Relaxed point defects in N9Nb2Ti7 (Fm-3m)

Each is one defect in a periodic cell, named by the atoms that it adds and removes. Nearby atoms may have rearranged, and its site needn't be the most stable one. Unless it was free, the lattice is the bulk crystal's, which may come from another functional.

One N vacancy (N26Nb6Ti21), relaxed in r2SCAN:
53
Lattice="6.4151 0 -6.4151 -6.4151 -6.4151 0 0 6.4151 -6.4151" pbc="T T T"
Nb 0 0 -10.756
Ti 2.14 2.14 -10.69
N 4.271 2.144 -10.686
N 2.144 4.271 -10.686
Ti 4.275 4.275 -10.69
N 2.144 2.144 -8.56
Ti 4.275 2.14 -8.555
Ti 2.14 4.275 -8.555
N 4.271 4.271 -8.56
Ti 0 -2.125 -8.54
Ti -2.125 0 -8.54
N 0 0 -8.536
Ti 2.125 0 -8.54
Ti 0 2.125 -8.54
Nb 0 -4.34 -6.415
Ti -2.125 -2.125 -6.415
N 0 -2.121 -6.415
Ti 2.125 -2.125 -6.415
Nb -4.34 0 -6.415
N -2.121 0 -6.415
Ti 0 0 -6.415
N 2.121 0 -6.415
Nb 4.34 0 -6.415
Ti -2.125 2.125 -6.415
N 0 2.121 -6.415
Ti 2.125 2.125 -6.415
N 4.23 2.185 -6.415
N 2.185 4.23 -6.415
Nb 0 4.34 -6.415
N -4.271 -4.271 -4.271
Ti -2.14 -4.275 -4.275
Ti -4.275 -2.14 -4.275
N -2.144 -2.144 -4.271
Ti 0 -2.125 -4.29
Ti -2.125 0 -4.29
N 0 0 -4.294
Ti 2.125 0 -4.29
Ti 0 2.125 -4.29
N 0 -4.23 -4.23
N -4.23 0 -4.23
N 4.23 0 -4.23
N 0 4.23 -4.23
N 0 -2.185 -2.185
N -2.185 0 -2.185
N 2.185 0 -2.185
N 0 2.185 -2.185
Ti -4.275 -4.275 -2.14
N -2.144 -4.271 -2.144
N -4.271 -2.144 -2.144
Ti -2.14 -2.14 -2.14
Nb 0 0 -2.075
N -4.23 -4.23 0
N -2.185 -2.185 0
